Relaxed structures from a DFT study of a Si dangling bond (backed by two Si and one Ge, a model of the Pb1 centre) near the interface of SiO2 on Si0.75Ge0.25(001) strained to Si

They can include metastable forms and reference structures, such as a clean host or a free molecule. Learned potentials proposed many of the starting structures, and made any amorphous part.

A reaction's end (Ge20H7O70Si113, net moment 1 μB), relaxed in r2SCAN:
210
Lattice="10.8886 0 0 0 10.8886 0 0.5327 0.1803 30.2467" pbc="T T T"
O 2.811 8.222 0.131
O 8.33 2.731 0.235
Si 4.395 4.136 0.634
Si 1.649 7.13 0.576
Si 3.939 9.341 0.603
Si 1.279 1.315 0.699
Si 7.252 1.588 0.749
Si 7.451 7.404 0.746
Si 9.144 9.126 0.734
Si 9.439 3.806 0.825
Si 2.8 5.44 1.832
Si 2.83 0.069 1.944
Si 5.577 8.229 1.927
Si 5.684 2.796 2.041
Si 8.318 5.551 1.954
Si 0.095 8.232 1.956
Si 8.29 10.874 2.081
Si 0.043 2.639 2.169
Si 4.195 6.803 3.242
Si 4.212 1.432 3.306
Si 1.493 4.103 3.311
Si 1.47 9.591 3.325
Si 6.994 4.181 3.384
Si 9.695 6.836 3.362
Si 6.846 9.579 3.393
Si 9.607 1.307 3.506
Si 2.864 8.204 4.636
Si 2.874 2.789 4.693
Ge 0.131 5.444 4.75
Ge 5.526 5.478 4.729
Si 8.292 8.218 4.696
Ge 5.502 0.052 4.773
Si 8.304 2.787 4.764
Ge 0.122 10.857 4.828
Ge 1.515 1.435 6.14
Si 4.181 4.111 6.143
Ge 1.527 6.871 6.115
Ge 6.936 6.873 6.13
Si 4.146 9.533 6.124
Ge 6.921 1.443 6.159
Si 9.648 4.094 6.164
Si 9.605 9.511 6.176
Si 5.537 2.788 7.535
Si 11.011 2.776 7.541
Si 2.859 5.484 7.525
Si 8.291 5.463 7.51
Si 5.536 8.229 7.512
Si 10.994 8.186 7.522
Si 2.828 10.898 7.518
Si 8.287 10.923 7.527
Si 4.162 1.414 8.848
Si 9.646 1.407 8.886
Si 1.486 4.137 8.891
Si 6.935 4.116 8.887
Si 9.637 6.828 8.873
Si 4.194 6.866 8.892
Si 1.468 9.537 8.889
Si 6.909 9.572 8.876
Si 2.843 2.774 10.233
Si 8.284 8.199 10.21
Ge 5.502 10.94 10.24
Si 8.321 2.788 10.255
Ge 5.551 5.475 10.275
Ge 10.995 5.485 10.302
Si 2.84 8.217 10.281
Ge 10.979 10.892 10.284
Ge 6.905 1.446 11.623
Si 4.154 4.113 11.648
Si 9.582 9.509 11.644
Ge 1.511 1.411 11.662
Si 9.646 4.112 11.7
Ge 6.958 6.869 11.68
Si 4.157 9.59 11.669
Ge 1.493 6.876 11.753
Si 11.006 2.738 13.043
Si 5.556 2.84 13.013
Si 5.532 8.25 12.998
Si 8.166 10.832 12.953
Si 2.849 5.411 13.109
Si 8.33 5.495 13.086
Si 10.953 8.268 13.103
Si 2.861 10.952 13.102
Si 9.525 1.318 14.192
Si 4.31 1.434 14.399
Si 6.894 4.189 14.409
Si 4.206 6.908 14.352
Si 6.869 9.524 14.441
Si 1.53 3.971 14.487
Si 9.672 6.848 14.493
Si 1.409 9.666 14.471
Si 8.222 2.674 15.588
Si 10.815 0.165 15.737
Si 2.752 8.177 15.691
Ge 11.037 5.384 15.837
Ge 5.701 5.748 15.817
Si 8.297 8.244 15.824
Si 3.153 2.817 15.864
Ge 5.534 10.908 15.894
O 0.35 1.6 16.459
Si 9.383 4.123 16.95
Si 7.231 1.192 17.123
Si 4.144 4.58 17.062
Si 1.751 6.584 17.107
Si 3.932 9.569 17.097
Si 9.397 9.825 17.143
O 2.747 1.815 17.152
Ge 6.934 7.153 17.478
O 2.945 5.571 17.608
Si 1.238 2.032 17.747
O 8.309 10.957 17.662
H 2.963 10.384 17.872
H 1.221 3.448 18.103
O 6.766 2.072 18.425
O 9.852 3.377 18.358
O 4.963 4.041 18.371
O 1.074 7.26 18.425
O 9.962 9.024 18.472
Si 5.332 8.533 18.595
O 0.762 1.044 18.935
H 9.133 3.234 18.984
Si 6.252 3.439 19.121
O 7.513 4.478 19.234
O 9.579 6.449 19.203
Si 10.616 7.712 19.19
Si 7.996 6.052 19.39
O 5.928 9.829 19.434
O 4.726 7.517 19.749
Si 11.068 1.146 20.439
O 9.44 1.047 20.627
O 5.792 3.111 20.615
O 11.059 8.135 20.689
Si 5.676 10.376 20.941
O 4.688 0.758 21.044
O 0.639 2.567 21.026
O 7.759 6.368 20.983
O 0.793 10.732 21.184
O 3.234 2.89 21.284
Si 4.56 7.651 21.361
Si 4.712 2.31 21.5
O 7.102 10.853 21.504
O 1.622 4.939 21.652
Si 10.973 9.379 21.721
Si 8.653 0.217 21.801
O 3.038 7.26 21.754
O 4.977 9.167 21.776
Si 1.783 3.324 21.866
O 9.394 9.676 21.958
O 5.508 6.629 22.166
Si 7.012 6.108 22.405
Si 2.368 6.038 22.577
O 7.013 4.542 22.845
O 5.236 2.514 23.019
O 0.811 9.046 23.112
O 8.755 1.024 23.193
O 3.533 5.211 23.341
O 1.551 2.849 23.388
O 7.648 6.969 23.622
O 1.395 6.595 23.734
Si 6.242 3.499 23.831
H 2.019 3.278 24.112
Si 0.665 7.931 24.264
O 10.015 7.582 24.482
Si 8.149 1.219 24.674
O 7.256 2.568 24.672
O 5.393 4.365 24.905
Si 3.974 5.125 24.886
Si 8.547 7.178 24.951
O 7.262 10.8 25.096
O 4.1 6.596 25.53
O 2.796 4.236 25.566
O 1.29 8.466 25.637
O 9.395 1.44 25.68
O 8.618 5.776 25.771
O 8 8.378 25.904
O 5.483 8.854 25.918
H 2.747 10.517 25.964
Si 6.929 9.579 26.123
O 0.779 2.736 26.384
Si 4.597 7.684 26.627
Si 2.134 9.385 26.667
Si 10.183 2.238 26.838
Si 2.058 3.599 26.856
O 9.345 3.584 27.203
Si 8.951 5.161 27.232
O 3.305 8.416 27.276
O 3.123 2.632 27.582
O 6.951 10.229 27.614
O 5.284 4.185 27.654
O 5.467 6.86 27.729
O 1.658 4.816 27.831
O 1.145 9.961 27.813
O 10.187 6.019 27.872
O 5.385 1.477 27.958
O 10.373 1.181 28.057
O 7.622 5.325 28.131
Si 4.576 2.844 28.251
Si 6.032 5.465 28.339
Si 6.171 0.259 28.697
Si 0.578 5.564 28.768
Si 11.04 10.78 28.793
O 9.923 9.766 29.398
O 1.354 6.786 29.489
O 5.121 10.211 29.506
H 7.703 7.352 29.557
O 7.231 0.96 29.687
O 4.427 3.135 29.839
O 10.907 4.498 29.838
O 5.73 5.412 29.937
H 2.326 2.446 29.957
O 0.947 0.383 30.106

A reaction's end (Ge20H7O70Si113, net moment 1 μB), relaxed in r2SCAN:
210
Lattice="10.8886 0 0 0 10.8886 0 0.5327 0.1803 30.2467" pbc="T T T"
O 2.829 8.208 0.144
O 8.342 2.719 0.242
Si 4.419 4.129 0.643
Si 1.673 7.115 0.6
Si 3.95 9.327 0.633
Si 1.301 1.293 0.714
Si 7.266 1.578 0.768
Si 9.455 3.787 0.84
Si 7.47 7.389 0.766
Si 9.158 9.114 0.753
Si 2.827 5.427 1.849
Si 5.594 8.214 1.944
Si 2.842 0.047 1.972
Si 8.338 5.532 1.971
Si 0.111 8.213 1.971
Si 5.699 2.782 2.056
Si 8.306 10.86 2.099
Si 0.06 2.616 2.179
Si 4.231 1.413 3.324
Si 1.518 4.077 3.317
Si 4.219 6.787 3.262
Si 1.487 9.562 3.347
Si 7.017 4.16 3.402
Si 9.717 6.815 3.378
Si 6.868 9.559 3.409
Si 9.627 1.288 3.524
Si 2.892 2.768 4.705
Ge 5.547 5.455 4.745
Si 2.885 8.179 4.654
Si 8.313 8.194 4.704
Si 8.324 2.765 4.782
Ge 0.152 5.413 4.759
Ge 0.139 10.828 4.842
Ge 5.52 10.916 4.788
Ge 1.55 6.838 6.13
Ge 6.963 6.85 6.147
Si 4.166 9.504 6.142
Ge 1.54 1.403 6.151
Ge 6.944 1.416 6.177
Si 4.205 4.083 6.155
Si 9.675 4.063 6.183
Si 9.622 9.48 6.188
Si 5.555 2.761 7.549
Si 2.88 5.443 7.538
Si 8.316 5.431 7.522
Si 5.552 8.197 7.526
Si 11.01 8.154 7.527
Si 2.859 10.872 7.533
Si 8.303 10.884 7.542
Si 0.137 2.725 7.553
Si 4.198 1.382 8.874
Si 9.647 1.371 8.908
Si 1.526 4.063 8.888
Si 6.963 4.081 8.896
Si 4.212 6.832 8.902
Si 9.659 6.797 8.883
Si 1.49 9.51 8.88
Si 6.928 9.535 8.893
Si 8.299 8.163 10.215
Si 2.887 2.733 10.265
Si 8.312 2.742 10.277
Ge 5.573 5.431 10.28
Ge 11.009 5.393 10.258
Si 2.857 8.196 10.26
Ge 10.992 10.846 10.284
Ge 5.537 10.909 10.269
Si 9.596 9.465 11.649
Ge 1.535 1.36 11.668
Ge 6.915 1.416 11.705
Si 4.223 4.058 11.688
Si 9.661 4.055 11.694
Ge 1.526 6.78 11.66
Ge 6.974 6.831 11.69
Si 4.163 9.565 11.669
Si 11.038 2.71 13.031
Si 10.928 8.078 12.979
Si 5.545 8.235 12.983
Si 8.24 10.816 12.996
Si 5.534 2.771 13.145
Si 2.919 5.417 13.058
Si 8.331 5.415 13.074
Si 2.855 10.883 13.119
Si 9.633 1.281 14.266
Si 1.411 9.396 14.28
Si 1.573 4.025 14.391
Si 4.254 6.891 14.362
Si 6.871 9.522 14.418
Si 4.186 1.407 14.532
Si 6.969 4.131 14.485
Si 9.627 6.792 14.472
Si 10.897 10.694 15.567
Si 8.344 2.634 15.693
Si 2.789 8.157 15.698
Ge 11.096 5.411 15.777
Ge 5.754 5.734 15.818
Si 8.262 8.21 15.78
Si 3.052 2.953 15.917
Ge 5.559 10.905 15.899
O 1.151 0.729 16.322
Si 10.191 3.501 16.816
Si 4.199 4.601 17.058
Si 1.809 6.56 17.112
Si 3.929 9.615 17.102
Si 9.399 9.737 17.075
Si 7.283 1.135 17.151
Si 0.893 1.891 17.403
O 2.372 2.552 17.431
Ge 6.885 7.208 17.469
O 3.01 5.583 17.652
O 8.361 10.89 17.657
H 3.019 10.53 17.843
O 5.014 3.991 18.343
O 1.062 7.145 18.447
O 9.96 8.937 18.41
O 6.834 2.023 18.464
O 9.901 3.856 18.586
Si 5.308 8.575 18.616
O 11.211 1.216 18.756
H 8.922 3.86 18.854
H 10.186 4.763 18.855
Si 6.288 3.399 19.104
O 7.565 4.474 19.144
O 9.556 6.38 19.2
Si 10.61 7.667 19.166
Si 7.915 6.11 19.382
O 5.924 9.862 19.457
O 4.753 7.539 19.777
Si 10.933 1.236 20.345
O 5.845 3.142 20.615
O 9.34 1.194 20.709
O 11.005 8.123 20.662
O 0.689 2.596 20.9
O 0.7 10.762 20.946
O 4.651 0.818 21.005
O 7.694 6.354 20.975
Si 5.634 10.427 20.953
O 3.265 2.999 21.249
Si 4.542 7.693 21.383
Si 4.717 2.365 21.477
O 1.575 4.976 21.627
Si 10.924 9.438 21.61
O 7.038 10.914 21.561
O 3.016 7.285 21.724
Si 8.594 0.276 21.838
Si 1.785 3.358 21.804
O 4.915 9.226 21.781
O 9.348 9.731 21.863
O 5.494 6.702 22.226
Si 6.987 6.138 22.436
Si 2.315 6.084 22.555
O 6.98 4.573 22.867
O 5.221 2.538 23.004
O 0.79 9.164 22.999
O 8.735 0.998 23.266
O 1.522 2.837 23.305
O 3.461 5.258 23.343
O 7.694 6.992 23.609
O 1.317 6.694 23.659
Si 6.208 3.519 23.844
H 1.954 3.255 24.059
Si 0.657 8.073 24.185
O 10.004 7.777 24.47
Si 8.1 1.226 24.731
O 7.216 2.585 24.685
O 5.336 4.387 24.892
Si 3.912 5.141 24.885
Si 8.579 7.24 24.948
O 7.198 10.816 25.136
O 2.742 4.224 25.54
O 4.041 6.602 25.545
O 1.359 8.622 25.509
O 9.336 1.455 25.741
O 8.733 5.832 25.742
O 7.957 8.386 25.914
O 5.441 8.851 25.943
H 2.82 10.611 26.061
Si 6.884 9.58 26.155
O 0.762 2.712 26.392
Si 4.543 7.685 26.649
Si 2.14 9.457 26.658
Si 10.16 2.255 26.877
Si 2.038 3.589 26.855
O 9.353 3.628 27.208
Si 8.976 5.209 27.224
O 3.248 8.425 27.28
O 3.126 2.641 27.572
O 5.294 4.177 27.647
O 6.931 10.215 27.646
O 1.638 4.813 27.816
O 5.402 6.854 27.75
O 1.084 9.984 27.763
O 10.193 6.05 27.915
O 5.378 1.471 27.969
O 10.347 1.21 28.103
O 7.605 5.39 28.05
Si 4.577 2.845 28.255
Si 6.023 5.469 28.331
Si 6.161 0.26 28.727
Si 0.586 5.559 28.792
Si 11.028 10.79 28.803
O 9.925 9.769 29.417
O 1.386 6.764 29.509
O 5.112 10.215 29.533
H 7.72 7.338 29.577
O 7.232 0.962 29.701
O 4.431 3.143 29.839
O 10.919 4.478 29.843
O 5.77 5.389 29.934
H 2.358 2.429 29.982
O 0.986 0.367 30.09

A reaction's end (Ge20H7O70Si113, net moment 1 μB), relaxed in r2SCAN:
210
Lattice="10.8886 0 0 0 10.8886 0 0.5327 0.1803 30.2467" pbc="T T T"
O 2.815 8.214 0.14
O 8.331 2.725 0.239
Si 4.406 4.13 0.634
Si 1.655 7.119 0.582
Si 3.941 9.333 0.613
Si 1.288 1.304 0.705
Si 9.149 9.123 0.738
Si 7.254 1.581 0.754
Si 9.444 3.798 0.824
Si 7.455 7.399 0.75
Si 2.808 5.431 1.836
Si 5.581 8.221 1.934
Si 2.834 0.059 1.956
Si 5.688 2.788 2.049
Si 8.323 5.544 1.957
Si 0.099 8.221 1.96
Si 8.293 10.867 2.088
Si 0.046 2.628 2.171
Si 4.201 6.794 3.249
Si 4.216 1.424 3.317
Si 1.497 4.091 3.314
Si 1.473 9.577 3.332
Si 7.001 4.173 3.391
Si 9.699 6.826 3.369
Si 6.849 9.571 3.4
Si 9.61 1.299 3.512
Si 2.868 8.193 4.644
Si 2.874 2.779 4.702
Ge 5.53 5.467 4.735
Si 8.293 8.208 4.704
Ge 5.505 0.042 4.783
Si 8.309 2.778 4.774
Ge 0.134 5.43 4.758
Ge 0.123 10.842 4.832
Ge 1.515 1.418 6.145
Si 4.185 4.101 6.149
Ge 1.531 6.859 6.122
Ge 6.937 6.863 6.139
Si 4.148 9.522 6.135
Ge 6.925 1.435 6.168
Si 9.653 4.08 6.18
Si 9.606 9.5 6.183
Si 5.541 2.78 7.544
Si 2.861 5.471 7.533
Si 8.29 5.453 7.521
Si 5.535 8.216 7.524
Si 10.997 8.175 7.527
Si 2.832 10.89 7.529
Si 8.288 10.912 7.537
Si 11.011 2.748 7.554
Si 4.17 1.405 8.859
Si 9.637 1.389 8.912
Si 1.5 4.105 8.891
Si 6.932 4.111 8.902
Si 9.643 6.815 8.878
Si 4.192 6.854 8.908
Si 1.467 9.529 8.894
Si 6.909 9.562 8.885
Si 8.287 8.19 10.211
Si 2.866 2.767 10.256
Si 8.304 2.778 10.277
Ge 10.995 5.439 10.283
Ge 5.547 5.464 10.3
Si 2.834 8.209 10.287
Ge 5.506 10.931 10.254
Ge 10.981 10.871 10.304
Ge 1.518 1.406 11.665
Ge 6.885 1.448 11.66
Si 4.172 4.1 11.701
Si 9.646 4.095 11.712
Ge 1.495 6.815 11.717
Ge 6.965 6.866 11.686
Si 9.583 9.478 11.663
Si 4.154 9.585 11.676
Si 5.541 8.254 12.998
Si 8.179 10.843 12.957
Si 11.024 2.736 13.05
Si 5.55 2.822 13.107
Si 2.853 5.42 13.132
Si 8.323 5.48 13.093
Si 10.924 8.131 13.068
Si 2.847 10.939 13.108
Si 9.564 1.31 14.211
Si 1.403 9.516 14.342
Si 4.252 6.9 14.368
Si 6.863 9.56 14.427
Si 4.228 1.445 14.48
Si 1.492 4.018 14.506
Si 6.949 4.192 14.48
Si 9.616 6.805 14.559
Si 8.32 2.68 15.608
Si 10.85 10.843 15.605
Si 2.808 8.215 15.662
Si 8.264 8.287 15.82
Si 3.1 2.925 15.912
Ge 10.992 5.356 15.92
Ge 5.756 5.778 15.864
Ge 5.566 10.963 15.893
O 0.874 1.155 16.232
Si 1.767 6.654 17.039
Si 7.278 1.249 17.122
Si 4.151 4.64 17.058
Si 3.929 9.662 17.074
Si 9.396 9.838 17.127
O 2.662 2.293 17.423
Ge 6.912 7.26 17.491
Si 1.069 1.986 17.599
O 2.967 5.659 17.576
O 8.349 0.117 17.652
H 2.957 10.561 17.751
Si 10.86 3.985 17.92
O 1.071 7.358 18.341
O 6.814 2.148 18.41
O 4.856 3.984 18.372
O 9.934 9.061 18.473
H 8.902 3.022 18.57
Si 5.289 8.604 18.597
O 0.547 1.028 18.81
H 0.846 4.747 18.837
O 9.607 3.587 18.897
Si 6.198 3.488 19.099
O 7.321 4.647 19.11
O 9.572 6.475 19.108
Si 10.613 7.737 19.14
Si 7.986 6.112 19.365
O 5.912 9.871 19.454
O 4.691 7.561 19.726
Si 11.008 1.14 20.372
O 5.811 3.119 20.604
O 9.4 1.054 20.661
O 11.045 8.112 20.653
O 0.702 2.528 20.928
O 7.823 6.38 20.976
Si 5.662 10.384 20.975
O 4.688 0.773 21.077
O 0.771 10.715 21.073
O 3.263 2.927 21.296
Si 4.551 7.65 21.344
Si 4.732 2.333 21.504
O 7.09 10.827 21.56
O 1.602 4.922 21.658
O 3.037 7.235 21.737
Si 10.973 9.374 21.667
Si 8.644 0.202 21.83
Si 1.783 3.302 21.833
O 4.952 9.164 21.784
O 9.399 9.664 21.947
O 5.531 6.625 22.106
Si 7.038 6.122 22.381
Si 2.358 6.024 22.57
O 7.037 4.561 22.84
O 5.265 2.535 23.02
O 0.836 9.055 23.05
O 8.765 0.993 23.229
O 1.512 2.801 23.342
O 3.53 5.211 23.338
O 7.65 6.989 23.609
O 1.387 6.605 23.719
Si 6.266 3.522 23.829
H 1.969 3.222 24.077
Si 0.673 7.962 24.222
O 10.018 7.637 24.452
Si 8.143 1.222 24.696
O 7.277 2.589 24.674
O 5.408 4.388 24.898
Si 3.975 5.122 24.88
Si 8.56 7.204 24.931
O 7.233 10.819 25.121
O 4.085 6.592 25.531
O 2.806 4.217 25.558
O 1.306 8.513 25.586
O 9.384 1.433 25.711
O 8.657 5.801 25.753
O 7.998 8.39 25.893
O 5.476 8.848 25.927
H 2.768 10.546 25.987
Si 6.919 9.58 26.13
O 0.782 2.728 26.378
Si 4.581 7.679 26.628
Si 2.134 9.403 26.654
Si 10.185 2.245 26.848
Si 2.061 3.594 26.849
O 9.357 3.602 27.197
Si 8.961 5.179 27.217
O 3.286 8.416 27.269
O 3.12 2.629 27.591
O 6.948 10.213 27.63
O 5.287 4.175 27.653
O 5.441 6.853 27.737
O 1.652 4.815 27.816
O 1.125 9.962 27.793
O 10.188 6.03 27.884
O 5.383 1.467 27.961
O 10.38 1.2 28.079
O 7.617 5.343 28.096
Si 4.578 2.836 28.253
Si 6.03 5.462 28.331
Si 6.168 0.252 28.705
Si 0.581 5.558 28.768
Si 11.043 10.784 28.793
O 9.927 9.772 29.406
O 1.365 6.773 29.495
O 5.117 10.208 29.517
H 7.703 7.348 29.561
O 7.229 0.955 29.694
O 4.436 3.128 29.842
O 10.912 4.487 29.835
O 5.747 5.398 29.934
H 2.341 2.443 29.974
O 0.971 0.369 30.1

A reaction's end (Ge20H7O70Si113, net moment 1 μB), relaxed in r2SCAN:
210
Lattice="10.8886 0 0 0 10.8886 0 0.5327 0.1803 30.2467" pbc="T T T"
O 2.81 8.217 0.14
O 8.322 2.727 0.242
Si 4.416 4.119 0.644
Si 1.653 7.121 0.585
Si 3.934 9.338 0.616
Si 1.286 1.308 0.709
Si 7.454 7.398 0.75
Si 9.148 9.12 0.742
Si 7.253 1.579 0.764
Si 9.435 3.8 0.827
Si 2.813 5.43 1.829
Si 5.58 8.224 1.928
Si 2.83 0.061 1.96
Si 8.318 5.545 1.959
Si 0.098 8.222 1.962
Si 5.689 2.781 2.062
Si 8.297 10.866 2.091
Si 0.044 2.633 2.169
Si 4.202 6.795 3.243
Si 4.213 1.421 3.322
Si 1.499 4.094 3.306
Si 1.471 9.578 3.333
Si 7.001 4.173 3.394
Si 9.698 6.826 3.367
Si 6.849 9.57 3.396
Si 9.614 1.3 3.511
Si 2.869 8.193 4.639
Si 2.872 2.782 4.698
Ge 0.138 5.432 4.749
Ge 5.53 5.47 4.731
Si 8.293 8.208 4.698
Ge 5.507 0.04 4.78
Si 8.311 2.777 4.772
Ge 0.125 10.844 4.831
Ge 1.516 1.422 6.141
Si 4.185 4.102 6.142
Ge 1.532 6.858 6.114
Ge 6.94 6.863 6.133
Si 4.15 9.52 6.127
Ge 6.926 1.432 6.163
Si 9.66 4.082 6.168
Si 9.605 9.501 6.176
Si 5.541 2.78 7.533
Si 11.009 2.752 7.548
Si 2.863 5.471 7.525
Si 8.298 5.451 7.506
Si 5.538 8.216 7.515
Si 10.999 8.176 7.515
Si 2.84 10.895 7.517
Si 8.287 10.909 7.531
Si 4.179 1.404 8.856
Si 9.63 1.394 8.902
Si 1.505 4.1 8.881
Si 6.941 4.105 8.882
Si 9.646 6.814 8.864
Si 4.196 6.854 8.895
Si 1.469 9.539 8.871
Si 6.91 9.559 8.879
Si 8.29 8.186 10.2
Si 2.869 2.762 10.25
Si 8.288 2.768 10.277
Ge 10.997 5.435 10.263
Ge 5.563 5.459 10.271
Si 2.84 8.226 10.257
Ge 5.519 10.935 10.255
Ge 10.985 10.884 10.278
Si 9.585 9.499 11.628
Ge 1.518 1.398 11.662
Ge 6.882 1.438 11.693
Si 4.201 4.091 11.67
Si 9.645 4.087 11.684
Ge 1.5 6.834 11.668
Ge 6.968 6.854 11.671
Si 4.152 9.595 11.663
Si 11.019 2.739 13.033
Si 2.894 5.456 13.044
Si 10.929 8.156 13.008
Si 5.548 8.26 12.966
Si 8.218 10.844 12.975
Si 5.512 2.804 13.137
Si 8.324 5.457 13.071
Si 2.844 10.933 13.116
Si 9.6 1.306 14.248
Si 4.257 6.913 14.334
Si 1.405 9.492 14.331
Si 1.529 4.082 14.384
Si 6.864 9.544 14.407
Si 4.163 1.441 14.545
Si 6.958 4.152 14.462
Si 9.632 6.832 14.471
Si 10.883 10.803 15.632
Si 8.34 2.677 15.67
Si 2.803 8.182 15.668
Ge 11.058 5.44 15.792
Ge 5.765 5.766 15.793
Si 8.248 8.23 15.787
Si 2.992 3.001 15.916
Ge 5.559 10.929 15.879
O 0.976 0.957 16.416
Si 9.991 3.686 16.944
Si 4.21 4.628 17.026
Si 7.272 1.175 17.12
Si 1.799 6.601 17.073
Si 3.953 9.619 17.081
Si 9.384 9.764 17.087
O 2.283 2.705 17.416
Si 0.75 2.138 17.524
Ge 6.925 7.171 17.48
O 3.03 5.639 17.614
O 8.343 10.925 17.633
H 3.018 10.543 17.783
O 5.02 4.028 18.313
O 6.746 2.001 18.427
O 1.101 7.295 18.374
O 9.934 8.972 18.425
Si 5.324 8.55 18.6
O 0.338 1.364 18.881
H 1.915 4.558 19.02
Si 6.305 3.414 19.074
O 0.972 4.369 19.087
O 7.583 4.431 19.108
O 9.601 6.385 19.126
Si 10.612 7.67 19.122
Si 8.021 5.996 19.331
O 5.934 9.818 19.472
O 4.71 7.511 19.728
H 0.695 4.747 19.929
Si 10.895 1.202 20.439
O 5.805 3.143 20.574
O 11.013 8.059 20.641
O 9.29 1.093 20.728
O 7.763 6.306 20.924
O 0.668 10.686 20.929
O 4.671 0.788 21.011
Si 5.615 10.37 20.968
O 0.602 2.46 21.235
O 3.232 2.93 21.255
Si 4.525 7.63 21.338
Si 4.718 2.344 21.456
Si 10.914 9.36 21.597
O 7.012 10.799 21.637
O 3.017 7.155 21.694
O 1.542 4.854 21.817
O 4.84 9.172 21.756
Si 8.575 0.168 21.862
O 9.337 9.627 21.88
Si 1.804 3.229 21.969
O 5.533 6.671 22.15
Si 7.032 6.114 22.366
Si 2.347 6.014 22.625
O 7.009 4.558 22.838
O 5.233 2.541 22.982
O 0.797 9.093 22.983
O 8.768 0.895 23.285
O 3.535 5.221 23.379
O 1.742 2.705 23.487
O 7.718 6.974 23.56
O 1.407 6.676 23.749
Si 6.244 3.504 23.811
H 2.196 3.183 24.189
Si 0.679 8.046 24.202
O 10.035 7.704 24.486
O 7.262 2.563 24.635
Si 8.123 1.198 24.724
O 5.405 4.353 24.909
Si 3.987 5.113 24.919
Si 8.577 7.214 24.913
O 7.194 10.819 25.166
O 1.343 8.661 25.519
O 2.812 4.214 25.593
O 4.103 6.578 25.569
O 9.357 1.441 25.74
O 8.688 5.809 25.73
O 7.96 8.372 25.875
O 5.445 8.852 25.971
H 2.851 10.61 26.095
Si 6.897 9.566 26.158
O 0.773 2.728 26.408
Si 4.558 7.678 26.669
Si 2.151 9.458 26.67
Si 10.169 2.254 26.87
Si 2.056 3.586 26.879
O 9.347 3.617 27.201
Si 8.964 5.197 27.205
O 3.243 8.4 27.281
O 3.123 2.621 27.609
O 5.282 4.181 27.662
O 6.952 10.188 27.662
O 1.655 4.813 27.839
O 5.412 6.862 27.789
O 1.108 9.986 27.79
O 10.192 6.041 27.878
O 5.399 1.469 27.955
O 10.357 1.214 28.105
O 7.61 5.375 28.064
Si 4.585 2.833 28.26
Si 6.028 5.466 28.344
Si 6.167 0.249 28.715
Si 0.575 5.565 28.775
Si 11.03 10.794 28.804
O 9.92 9.773 29.409
O 1.356 6.78 29.501
O 5.097 10.22 29.517
H 7.709 7.347 29.56
O 7.223 0.951 29.707
O 4.45 3.117 29.849
O 10.895 4.494 29.834
O 5.779 5.377 29.949
H 2.341 2.441 29.972
O 0.964 0.372 30.109
